Relaxed structures from a DFT study of interstitial Ag near the interface of amorphous HfO2 on amorphous In3GaZn2O8

They can include metastable forms and reference structures, such as a clean host or a free molecule. Learned potentials proposed many of the starting structures, and made any amorphous part.

A periodic cell (10 Ga, 40 Hf, 30 In, 160 O and 20 Zn atoms), relaxed in r2SCAN:
260
Lattice="11 0 0 0 11 0 0 0 26.6804" pbc="T T T"
O 4.305 5.723 0.318
In 1.638 9.294 0.268
O 4.973 0.053 0.544
Ga 0.771 4.116 0.735
O 3.391 8.277 0.685
In 9.576 1.839 0.943
O 10.424 5.454 0.867
Zn 4.987 1.92 1.098
O 0.259 7.83 1.142
O 6.97 5.373 1.419
O 7.416 9.679 1.446
Zn 6.881 7.489 1.584
In 9.586 9.4 1.801
O 0.508 2.664 1.916
O 0.656 10.25 1.895
O 1.877 5.088 1.959
In 4.757 9.53 1.953
In 1.778 1.002 2.119
In 3.602 6.523 2.081
Zn 7.165 0.438 2.236
O 8.737 7.436 2.2
In 8.828 5.255 2.346
O 3.499 2.188 2.431
Ga 0.659 6.476 2.406
O 9.185 0.427 2.474
O 6.355 2.305 2.513
Zn 5.907 4.168 2.451
O 9.072 3.197 2.757
O 5.274 7.656 2.802
O 3.064 10.441 2.971
Zn 2.979 3.839 3.301
O 2.049 7.374 3.251
O 4.551 5.046 3.449
O 5.747 10.722 3.513
O 10.506 5.802 3.669
In 1.486 9.266 3.741
Zn 4.229 0.892 3.827
O 10.277 9.158 3.929
Zn 7.683 2.442 3.973
In 10.937 3.484 3.988
O 0.67 1.31 4.232
O 7.816 5.584 4.254
In 9.903 0.183 4.504
In 9.12 7.416 4.506
In 5.689 6.576 4.691
O 1.828 3.939 4.813
O 7.952 0.696 4.945
O 7.175 8.081 4.941
In 6.583 9.957 5.314
O 3.466 1.361 5.482
O 7.002 3.091 5.696
O 9.739 3.635 5.66
O 3.763 6.91 5.685
O 1.808 9.302 5.792
Ga 8.033 4.652 5.871
In 1.505 1.2 6.217
In 2.567 5.256 6.248
O 4.694 9.72 6.33
O 6.242 5.495 6.386
O 10.629 0.076 6.501
O 9.829 7.899 6.454
Ga 3.311 8.472 6.545
Ga 4.213 0.422 6.897
Zn 5.449 3.587 6.887
Zn 0.21 9.168 6.919
In 7.593 1.433 6.97
O 7.419 10.36 7.205
O 5.526 1.569 7.423
O 3.769 4.211 7.531
O 8.755 5.296 7.477
O 0.97 5.539 7.49
In 10.535 3.983 7.669
O 2.691 0.327 7.901
O 0.826 2.274 7.925
Ga 9.114 7.055 7.884
O 9.048 2.322 8.099
Zn 6.356 6.058 8.186
O 2.85 8.085 8.294
In 10.3 0.585 8.556
O 7.521 7.561 8.743
O 6.303 4.076 8.818
O 0.455 9.749 8.818
Zn 1.443 6.738 8.977
In 6.995 9.67 9.089
Zn 2.123 1.943 9.345
O 10.373 7.034 9.254
Zn 5.383 1.299 9.423
In 2.595 9.804 9.504
In 4.294 4.462 9.572
O 4.93 10.37 9.608
O 7.251 1.207 9.711
O 9.026 10.034 9.73
In 7.993 3.36 9.759
O 10.033 4.242 9.802
O 5.27 6.425 9.842
O 3.967 2.441 9.902
O 2.638 5.665 10.244
Ga 10.483 8.798 10.236
O 10.417 1.202 10.517
O 2.295 0.452 10.742
O 1.304 8.033 10.694
Ga 9.796 5.914 10.762
In 7.008 7.069 11.006
In 3.765 7.213 11.094
In 8.507 0.564 11.239
O 1.649 2.965 11.202
O 8.001 5.262 11.167
O 6.62 9.093 11.165
O 9.16 7.664 11.333
In 10.599 3.038 11.581
O 3.511 9.155 11.638
Ga 5.124 10.125 11.575
Zn 0.743 0.39 11.838
O 8.491 2.691 11.774
In 3.554 1.917 11.939
O 4.058 4.082 12.094
In 2.031 4.801 12.108
O 10.799 9.702 12.079
O 5.424 0.881 12.246
O 10.871 5.254 12.172
O 5.394 6.782 12.557
In 1.367 8.378 12.779
Zn 8.07 4.224 12.9
O 8.057 10.696 13.033
In 9.137 8.802 13.101
O 10.838 1.522 13.162
O 2.586 6.606 13.203
Ga 4.998 5.11 13.254
O 2.638 1.006 13.605
O 5.214 9.847 13.694
O 6.416 4.111 13.796
O 10.729 7.529 13.875
O 1.245 3.951 13.97
Zn 5.874 8.043 14.034
O 7.732 7.71 14.081
Hf 6.382 0.401 14.22
O 9.222 4.611 14.405
Hf 10.995 5.616 14.368
Zn 3.401 10.374 14.376
Zn 9.806 0.733 14.676
Hf 1.203 2.053 14.694
O 2.248 8.786 14.703
O 4.345 5.304 15.002
O 5.233 1.934 15.092
Hf 3.172 6.995 15.332
O 8.12 0.395 15.397
O 0.53 10.984 15.397
Zn 8.302 6.732 15.576
O 10.441 2.432 15.676
O 4.91 7.999 15.73
Hf 5.851 3.899 15.764
O 1.51 5.945 15.831
O 2.492 2.376 16.239
O 5.878 10.755 16.198
O 10.016 5.963 16.256
O 7.521 2.794 16.355
Hf 9.269 3.881 16.419
O 6.999 5.434 16.389
O 3.174 10.693 16.358
Hf 1.369 9.751 16.67
Hf 4.381 1.22 16.836
O 7.669 7.942 17.073
Hf 7.859 0.911 17.311
O 2.546 7.821 17.31
O 10.847 8.276 17.34
Hf 5.865 8.96 17.288
O 4.689 3.427 17.361
O 0.171 4.12 17.584
Hf 0.639 6.386 17.648
O 9.582 10.678 17.657
Hf 2.041 3.293 17.93
O 8.668 4.636 18.222
O 5.994 1.297 18.289
O 9.246 2.05 18.305
Hf 9.104 8.809 18.331
Hf 7.108 6.006 18.363
O 5.33 7.315 18.412
O 7.307 10.067 18.518
O 1.401 10.616 18.509
O 3.403 1.856 18.687
O 2.22 5.191 18.704
O 4.636 9.803 18.752
O 0.894 2.102 19.071
Hf 3.525 8.069 19.196
Hf 10.532 0.522 19.287
Hf 5.239 2.98 19.43
Hf 10.096 3.657 19.436
O 6.105 4.744 19.419
O 10.697 5.857 19.513
O 8.371 7.179 19.491
O 1.482 7.713 19.752
O 10.155 9.41 19.94
Hf 2.647 0.553 20.091
Hf 6.267 10.994 20.167
O 6.828 2.245 20.504
Hf 1.553 5.767 20.624
O 3.699 6.629 20.608
O 9.929 1.937 20.739
O 4.587 1.052 20.764
O 8.759 4.46 20.76
O 2.991 9.585 20.762
O 0.772 0.111 21.013
O 0.567 3.981 21.007
O 4.315 3.702 21.116
O 8.01 10.871 21.07
Hf 9.311 6.342 21.162
Hf 0.739 9.035 21.239
O 2.355 1.918 21.642
O 5.856 9.604 21.669
O 0.131 6.966 21.893
Hf 7.477 3.435 21.953
Hf 0.415 2.122 22.072
O 8.028 7.619 22.078
Hf 4.443 5.525 22.174
O 6.448 5.167 22.386
O 2.316 5.646 22.495
Hf 7.982 9.576 22.546
Hf 4.057 9.207 22.645
Hf 4.129 2.193 22.668
O 10.107 9.383 22.748
O 2.02 8.581 22.844
O 8.896 5.412 23.089
O 4.022 0.128 23.174
O 6.167 2.322 23.217
O 4.843 7.342 23.233
O 8.822 2.643 23.289
O 4.066 4.099 23.604
O 0.593 0.653 23.712
O 0.403 3.226 23.796
Hf 7.269 6.603 23.8
Hf 1.409 6.881 23.781
O 8.513 10.914 24.198
O 7.191 8.625 24.291
Hf 9.698 4.195 24.522
O 3.199 1.953 24.616
Hf 10.414 10.235 24.599
Hf 7.471 1.716 24.703
O 10.977 5.894 24.849
O 3.853 9.211 24.822
O 6.073 0.202 24.941
O 5.789 5.821 25.015
O 2.829 6.301 25.027
O 0.557 8.498 25.207
Hf 4.065 0.169 25.285
Hf 1.122 1.876 25.294
O 8.02 3.53 25.505
O 8.436 6.301 25.502
Hf 3.807 4.287 25.575
Hf 4.511 7.372 25.594
O 10.743 0.559 26.149
Hf 7.244 9.86 26.055
O 10.563 3.134 26.194
Hf 10.108 7.107 26.22
O 9.245 9.097 26.202
O 5.276 3.153 26.339
O 2.1 3.536 26.281
Zn 6.726 4.695 26.324
O 2.303 0.316 26.462
O 7.881 0.964 26.636
O 6 8.29 26.652

A periodic cell (20 Ga, 80 Hf, 60 In, 320 O and 40 Zn atoms), relaxed in HSE06:
520
Lattice="11 11 0 -11 11 0 0 0 26.6804" pbc="T T T"
O 4.341 5.784 0.325
In 1.718 9.244 0.265
O 4.341 16.784 0.325
In 1.717 20.244 0.265
O -5.957 11.034 0.532
O 5.043 11.034 0.532
O -7.522 8.291 0.717
O 3.478 8.291 0.717
Ga 0.832 4.078 0.754
Ga 0.832 15.078 0.754
O -0.492 5.396 0.919
O -0.492 16.396 0.919
In -1.359 1.826 0.956
In -1.359 12.826 0.956
O 0.408 7.787 1.117
Zn -5.934 12.891 1.11
Zn 5.066 12.891 1.11
O 0.408 18.787 1.117
O -3.968 5.312 1.428
Zn -4.098 7.399 1.421
Zn 6.902 7.399 1.421
O -3.968 16.312 1.428
O -3.573 9.675 1.469
O 7.428 9.675 1.469
O -2.144 7.359 1.566
O -2.144 18.359 1.566
In -1.391 9.402 1.792
In -1.391 20.402 1.792
O 0.602 2.59 1.913
O 0.696 10.217 1.896
In -9.097 11.945 1.929
In 1.903 11.945 1.929
O 0.602 13.59 1.913
O 0.696 21.217 1.896
O 1.94 5.069 1.966
In -6.15 9.525 1.959
In 4.85 9.525 1.959
O 1.94 16.069 1.966
In 3.659 6.532 2.104
In 3.659 17.532 2.104
Zn -3.787 11.418 2.301
Zn 7.213 11.418 2.301
In -2.102 5.276 2.354
Ga 0.732 6.463 2.402
O -7.441 13.157 2.437
O 3.559 13.157 2.437
Zn -5.061 15.138 2.444
Zn 5.939 15.138 2.444
In -2.102 16.276 2.354
Ga 0.732 17.463 2.402
O -1.767 11.416 2.483
O 9.233 11.416 2.483
O -4.553 13.292 2.514
O 6.447 13.292 2.514
O -1.826 3.215 2.773
O -5.623 7.632 2.757
O 5.377 7.632 2.757
O -1.826 14.215 2.773
O -7.893 10.412 2.922
O 3.107 10.412 2.922
Zn 3.023 3.824 3.271
O 2.116 7.366 3.263
Zn 3.023 14.824 3.271
O 2.116 18.366 3.263
O 4.604 5.044 3.442
O 4.604 16.044 3.442
O -5.238 10.712 3.549
O 5.762 10.712 3.549
O -0.51 5.985 3.656
In 1.52 9.257 3.692
O -0.51 16.985 3.656
In 1.52 20.257 3.692
O -0.755 9.105 3.884
Zn -6.799 11.847 3.851
Zn 4.201 11.847 3.851
O -0.755 20.105 3.884
In 0.002 3.351 4.005
Zn -3.233 13.446 3.974
Zn 7.767 13.446 3.974
In 0.002 14.351 4.005
O -3.109 5.633 4.242
O -3.109 16.634 4.242
O 0.648 1.284 4.315
O 0.648 12.284 4.315
In -1.073 11.122 4.526
In 9.927 11.122 4.526
In -5.246 6.587 4.663
In 5.754 6.587 4.663
In -1.78 7.396 4.669
In -1.78 18.396 4.669
O 1.846 3.997 4.756
O 1.846 14.997 4.756
O -3.737 8.105 4.868
O 7.263 8.105 4.868
O -3.005 11.683 4.945
O 7.995 11.683 4.945
In -4.387 9.943 5.324
In 6.613 9.943 5.324
O -7.548 12.313 5.51
O 3.452 12.313 5.51
O -1.202 3.68 5.64
O -1.202 14.68 5.64
O 3.814 6.909 5.672
O -9.176 9.299 5.741
O 1.824 9.299 5.741
O -3.939 14.101 5.686
O 7.061 14.101 5.686
O 3.814 17.909 5.672
Ga -2.914 4.659 5.854
Ga -2.914 15.659 5.854
In 2.592 5.261 6.221
In 2.592 16.261 6.221
O -6.28 9.708 6.321
O 4.72 9.708 6.321
In -9.489 12.103 6.258
In 1.511 12.103 6.258
O -4.689 5.521 6.351
O -4.689 16.521 6.351
Ga -7.67 8.47 6.512
Ga 3.33 8.47 6.512
O -0.371 11.015 6.532
O 10.629 11.015 6.532
O -1.115 7.909 6.552
O -1.115 18.909 6.552
Ga -6.759 11.403 6.918
Ga 4.241 11.403 6.918
Zn -5.498 14.598 6.877
Zn 5.502 14.598 6.877
Zn 0.298 9.156 6.979
In -3.39 12.427 6.955
In 7.61 12.427 6.955
Zn 0.298 20.156 6.979
O -3.582 10.363 7.205
O 7.418 10.363 7.205
O -5.449 12.573 7.4
O 5.551 12.573 7.4
O 3.829 4.264 7.494
O -2.194 5.297 7.456
O 1.011 5.497 7.484
O 3.828 15.264 7.494
O -2.194 16.297 7.456
O 1.011 16.497 7.484
In -0.434 3.958 7.665
In -0.434 14.958 7.665
O 0.837 2.234 7.92
Ga -1.859 7.029 7.943
O -8.281 11.272 7.915
O 2.719 11.272 7.915
O 0.837 13.234 7.92
Ga -1.859 18.029 7.943
O -1.932 2.301 8.069
O -1.932 13.301 8.069
Zn -4.644 6.051 8.172
O 2.801 8.102 8.243
Zn -4.644 17.051 8.172
O 2.801 19.102 8.243
In -0.711 11.566 8.57
In 10.289 11.566 8.57
O -3.469 7.546 8.739
O 7.531 7.546 8.739
O -4.673 15.08 8.809
O 6.328 15.08 8.809
O 0.464 9.752 8.866
O 0.464 20.752 8.866
Zn 1.466 6.708 8.977
Zn 1.466 17.708 8.977
In -3.978 9.651 9.088
In 7.023 9.651 9.088
O -0.597 7.007 9.289
O -0.597 18.007 9.289
Zn -5.584 12.318 9.417
Zn 5.416 12.318 9.417
Zn -8.878 12.918 9.359
Zn 2.122 12.918 9.359
In 4.298 4.46 9.542
In -8.397 9.772 9.529
In 2.603 9.772 9.529
In 4.298 15.46 9.542
O -5.99 10.385 9.573
O 5.01 10.385 9.573
In -2.986 3.352 9.748
O -1.974 10.033 9.736
O 9.025 10.033 9.736
O -3.717 12.252 9.726
O 7.284 12.252 9.726
In -2.986 14.352 9.748
O -0.973 4.224 9.79
O -5.74 6.413 9.83
O 5.26 6.413 9.83
O -0.973 15.224 9.79
O -7.023 13.45 9.886
O 3.977 13.45 9.886
O 2.652 5.644 10.248
O 2.652 16.644 10.248
Ga -0.508 8.789 10.259
Ga -0.508 19.789 10.259
O -0.585 1.187 10.521
O -0.585 12.187 10.521
O 1.318 8.024 10.71
O -8.692 11.435 10.741
O 2.308 11.435 10.741
O 1.318 19.024 10.71
Ga -1.208 5.892 10.778
Ga -1.208 16.892 10.778
In -4.004 7.042 10.986
In 6.995 7.042 10.986
In 3.767 7.169 11.135
In 3.767 18.169 11.135
O 1.641 2.952 11.185
O -2.999 5.258 11.165
O -4.365 9.059 11.157
O 6.635 9.059 11.157
O 1.641 13.952 11.185
O -2.999 16.258 11.165
O -1.845 7.651 11.324
In -2.488 11.574 11.25
In 8.512 11.574 11.25
O -1.845 18.651 11.324
O -7.435 9.136 11.536
O 3.565 9.136 11.536
Ga -5.845 10.12 11.537
Ga 5.155 10.12 11.537
In -0.398 3.017 11.58
In -0.398 14.017 11.58
O -2.493 2.697 11.768
Zn -10.251 11.373 11.847
Zn 0.749 11.373 11.847
O -2.493 13.697 11.768
In -7.445 12.91 11.921
In 3.555 12.91 11.921
O 4.036 4.057 12.111
In 2.025 4.771 12.106
O -0.207 9.676 12.083
O 4.036 15.057 12.111
In 2.025 15.771 12.106
O -0.207 20.676 12.083
O -0.133 5.221 12.166
O -5.583 11.874 12.22
O 5.417 11.874 12.22
O -0.133 16.221 12.166
O -5.601 6.74 12.545
O 5.399 6.74 12.545
In 1.313 8.312 12.783
In 1.313 19.312 12.783
Zn -2.96 4.202 12.905
Zn -2.96 15.202 12.905
O -2.946 10.691 13.025
O 8.054 10.691 13.025
In -1.887 8.788 13.08
In -1.888 19.788 13.08
O -0.175 1.509 13.158
O 2.592 6.585 13.165
O -0.175 12.509 13.158
O 2.592 17.585 13.165
Ga 4.967 5.088 13.273
Ga 4.967 16.088 13.273
O -8.382 12.004 13.565
O 2.618 12.004 13.565
O -5.798 9.852 13.671
O 5.202 9.852 13.671
O -4.613 15.091 13.802
O 6.387 15.091 13.802
O -0.308 7.482 13.857
O -0.309 18.482 13.857
O 1.23 3.928 13.952
Zn -5.133 8.044 13.979
Zn 5.867 8.044 13.979
O 1.23 14.928 13.952
O -3.274 7.739 14.101
O 7.726 7.739 14.101
Hf -4.641 11.413 14.21
Hf 6.359 11.413 14.21
Zn -7.628 10.365 14.331
Zn 3.372 10.365 14.331
O -1.808 4.592 14.417
Hf -0.032 5.573 14.37
O -1.808 15.592 14.417
Hf -0.032 16.573 14.37
O -8.768 8.766 14.646
O 2.232 8.766 14.646
Hf 1.193 2.029 14.685
Zn -1.21 11.734 14.701
Zn 9.79 11.734 14.701
Hf 1.193 13.029 14.685
O 4.316 5.301 15.009
O 4.316 16.301 15.009
O -5.788 12.925 15.099
O 5.212 12.925 15.099
Hf 3.13 6.998 15.344
Hf 3.13 17.998 15.344
O -10.505 10.953 15.395
O 0.495 10.953 15.395
O -2.925 11.458 15.388
O 8.075 11.458 15.388
Zn -2.711 6.72 15.576
Zn -2.711 17.72 15.576
O -0.554 2.443 15.664
O -6.109 7.977 15.674
O 4.891 7.977 15.674
O -0.554 13.443 15.664
O 1.482 5.913 15.817
Hf -5.178 14.899 15.775
Hf 5.822 14.9 15.775
O 1.483 16.913 15.817
O -5.133 10.767 16.186
O 5.867 10.767 16.186
O -8.536 13.377 16.233
O 2.464 13.377 16.233
O -0.993 5.952 16.251
O -7.877 10.718 16.289
O 3.123 10.718 16.289
O -0.993 16.952 16.251
Hf -1.743 3.866 16.437
O -4.048 5.453 16.389
O -3.515 13.812 16.391
O 7.485 13.812 16.391
Hf -1.743 14.866 16.437
O -4.048 16.453 16.389
Hf -9.626 9.742 16.679
Hf 1.374 9.742 16.679
Hf -6.656 12.214 16.848
Hf 4.344 12.214 16.848
O -3.358 7.942 17.068
O 7.642 7.942 17.068
Hf -5.188 8.937 17.201
Hf 5.812 8.937 17.201
O 2.481 7.831 17.258
Hf -3.215 11.923 17.317
Hf 7.785 11.923 17.317
O -6.336 14.395 17.344
O 4.664 14.395 17.344
O 2.481 18.831 17.258
O -0.204 8.295 17.384
O -0.204 19.295 17.384
O 0.142 4.12 17.598
Hf 0.647 6.421 17.64
O 0.142 15.12 17.598
Hf 0.647 17.421 17.64
O -1.53 10.695 17.671
O 9.47 10.695 17.671
Hf 2.021 3.322 17.911
Hf 2.021 14.322 17.911
O -1.751 2.089 18.244
O -2.361 4.665 18.218
O -1.751 13.089 18.244
O -2.361 15.665 18.218
Hf -1.957 8.818 18.346
O -5.054 12.275 18.326
O 5.946 12.275 18.326
Hf -1.957 19.818 18.346
Hf -3.916 6.027 18.353
O -5.688 7.397 18.434
O 5.312 7.397 18.434
Hf -3.916 17.027 18.353
O -6.501 9.901 18.528
O 4.498 9.901 18.528
O -3.778 10.03 18.524
O 7.222 10.03 18.524
O -9.71 10.682 18.475
O 1.29 10.682 18.475
O 2.185 5.191 18.709
O -7.634 12.894 18.681
O 3.366 12.894 18.681
O 2.185 16.191 18.709
O 0.901 2.145 19.126
O 0.901 13.145 19.126
Hf -0.512 0.578 19.229
Hf -0.512 11.578 19.229
O -5.018 15.814 19.33
O 5.982 15.814 19.33
Hf -0.944 3.69 19.434
Hf -7.371 8.156 19.402
Hf 3.629 8.156 19.402
Hf -5.756 14.001 19.449
Hf 5.244 14.001 19.449
Hf -0.944 14.69 19.434
O -0.307 5.891 19.506
O -2.648 7.198 19.501
O -0.307 16.892 19.506
O -2.648 18.198 19.501
O 1.518 7.736 19.758
O 1.518 18.736 19.758
O -0.978 9.501 19.999
Hf -5.102 10.703 20.032
Hf 5.898 10.703 20.032
O -0.978 20.501 19.999
Hf -8.5 11.688 20.092
Hf 2.5 11.688 20.092
O -4.172 13.448 20.517
O 6.828 13.448 20.517
Hf 1.537 5.794 20.634
Hf 1.537 16.794 20.634
O -1.164 1.955 20.703
O -2.28 4.511 20.733
O 3.635 6.566 20.659
O -8.279 9.729 20.748
O 2.721 9.729 20.748
O -6.482 12.043 20.728
O 4.518 12.043 20.728
O -1.164 12.956 20.703
O -2.28 15.511 20.733
O 3.635 17.566 20.659
O -5.929 9.035 20.909
O 5.071 9.035 20.909
O 0.491 4.006 21.033
O -10.36 11.2 21.003
O 0.641 11.2 21.003
O 0.491 15.006 21.033
Hf -1.691 6.352 21.139
Hf -1.691 17.352 21.139
Hf 0.712 9.088 21.193
O -6.696 14.695 21.154
O 4.304 14.695 21.154
Hf 0.712 20.088 21.193
O -3.679 10.64 21.387
O 7.321 10.64 21.387
O -8.695 12.936 21.72
O 2.305 12.936 21.72
O 0.114 6.993 21.882
O 0.114 17.993 21.882
Hf -3.509 14.497 21.999
Hf 7.491 14.497 21.999
Hf 0.323 2.16 22.078
O -2.948 7.615 22.103
Hf 0.323 13.16 22.078
O -2.948 18.615 22.103
Hf 4.397 5.498 22.233
Hf 4.397 16.498 22.233
O -4.585 5.218 22.392
O -4.585 16.218 22.392
O 2.262 5.645 22.535
O 2.262 16.645 22.535
Hf -7.094 9.15 22.602
Hf 3.906 9.15 22.602
Hf -2.783 9.529 22.666
Hf 8.217 9.529 22.666
Hf -6.842 13.156 22.656
Hf 4.158 13.156 22.656
O 1.969 8.572 22.825
O -0.768 9.411 22.799
O 1.969 19.572 22.825
O -0.768 20.411 22.799
O -2.137 5.367 23.078
O -6.789 11.045 23.124
O 4.211 11.045 23.124
O -2.137 16.367 23.078
O -2.103 2.624 23.279
O -6.202 7.381 23.274
O 4.798 7.381 23.274
O -4.803 13.367 23.262
O 6.198 13.367 23.262
O -2.103 13.624 23.279
O 4.04 4.056 23.64
O 4.04 15.056 23.64
O 0.602 0.688 23.721
O 0.602 11.688 23.721
O 0.426 3.259 23.817
Hf -3.727 6.591 23.802
Hf 1.355 6.875 23.822
O 0.427 14.259 23.817
Hf -3.726 17.591 23.802
Hf 1.355 17.875 23.822
O -2.377 10.918 24.249
O 8.623 10.918 24.249
O -3.709 8.651 24.266
O 7.29 8.651 24.266
Hf -1.28 4.223 24.553
O -7.787 12.834 24.564
O 3.213 12.834 24.564
Hf -1.28 15.223 24.553
Hf -0.48 10.258 24.689
Hf -3.458 12.708 24.674
Hf 7.542 12.708 24.674
Hf -0.48 21.258 24.689
O -7.245 9.214 24.849
O 3.755 9.214 24.849
O -0.059 5.92 24.909
O -4.857 11.201 24.945
O 6.143 11.201 24.945
O -0.059 16.92 24.909
O -5.235 5.814 25.003
O 5.765 5.814 25.003
O 2.816 6.317 25.044
O 2.816 17.317 25.044
O 0.596 8.516 25.241
O 0.595 19.516 25.241
Hf 1.172 1.912 25.258
Hf -6.867 11.129 25.268
Hf 4.134 11.128 25.268
Hf 1.172 12.912 25.258
O -2.961 3.514 25.483
O -2.575 6.251 25.482
O -2.961 14.514 25.483
O -2.575 17.251 25.482
Hf 3.851 4.348 25.606
Hf -6.503 7.403 25.589
Hf 4.497 7.403 25.589
Hf 3.851 15.348 25.606
Hf -3.694 9.901 26.075
Hf 7.306 9.901 26.075
O -0.147 0.582 26.192
O -0.404 3.13 26.209
O -1.693 9.159 26.217
O -0.147 11.582 26.192
O -0.404 14.13 26.209
O -1.693 20.159 26.217
O 2.164 3.522 26.279
Zn -4.238 4.693 26.307
O 2.164 14.521 26.279
Zn -4.238 15.693 26.307
Hf -0.967 7.118 26.363
O -5.733 14.2 26.409
O 5.267 14.2 26.409
Hf -0.967 18.118 26.363
O -8.619 11.299 26.506
O 2.381 11.299 26.506
O -4.95 8.314 26.555
O 6.05 8.314 26.555
O -3.04 11.97 26.628
O 7.96 11.97 26.628
